Hf3Mo (Immm)

Hf3Mo was built from Ti3Mo (Immm; itself a constructed crystal) by replacing Ti by Hf.

r2SCAN: meta-GGA DFT (our DFT code), gave the structure
HSE06: hybrid DFT (our DFT code), relaxed for itself
PBEsol: plane-wave DFT (our DFT code), relaxed for itself
PET-MAD-S 1.6: machine-learned potential, relaxed for itself

Computing times, on virtual CPUs of a shared AMD EPYC server
Method | k-points | One run
r2SCAN (our DFT code) | 12×12×12 | 1.7 min on 1 CPU
r2SCAN (VASP) | 12×12×12 | not given
PBEsol (our DFT code) | 12×12×12 | 55 s on 1 CPU
rMS-RPBEl (VASP) | 12×12×12 | not given
r2SCAN+SOC (our DFT code) | 12×12×12 | 84 s on 4 CPUs
HSE06 (our DFT code) | 10×10×10 | 48 s on 12 CPUs
PET-MAD-S 1.6 | n/a | under 1 s on 1 CPU
One run is the wall time to compute the 4-atom cell from scratch, at fixed geometry with those k-points, plus any analysis of its bands, orbitals and charges, which differs between methods.

The Fermi velocity is from interpolated bands, which at times puts it 10 to 20% too low. HSE06 tends to make a metal's bands too wide and its moments too large, so a GGA is often nearer to measurement. The density of states is a broadened average over interpolated bands, and can be 20% or more from the value at the Fermi level itself.

Property | r2SCAN | HSE06 | PBEsol | PET-MAD-S 1.6
Formation energy (eV/atom) | −0.016 | 0.009 | −0.017 | −0.052
Volume per atom (Å³) | 20.39 | 20.63 | 19.72 | 20.42
Bulk modulus (GPa) | n/a | 127 | 129 | 113
Density of states at E_F (states/eV per atom) | 0.85 | 0.66 | 0.95 | n/a
Shear modulus (GPa) | n/a | 66 | 59 | 58
Debye temperature from elasticity (K) | n/a | 276 | 260 | 257
Highest phonon at Γ (cm⁻¹) | 200 | 209 | 193 | 191
Mean Fermi velocity (10⁵ m/s) | 3.9 | 4.6 | 3.7 | n/a

It has no band gap in r2SCAN, and the states at the Fermi level are mainly Hf d and Mo d. It has none in HSE06 either.

At 0 K, r2SCAN finds no imaginary vibration at the zone centre, though local-orbital LDA in the program SIESTA finds a vibration that is very soft or unstable.

Orthorhombic, Immm (No. 71), with a = 3.395 Å, b = 4.860 Å, c = 9.885 Å
Hf 2a (0, 0, 0), 4j (0, 1/2, 0.217)
Mo 2c (0, 0, 1/2)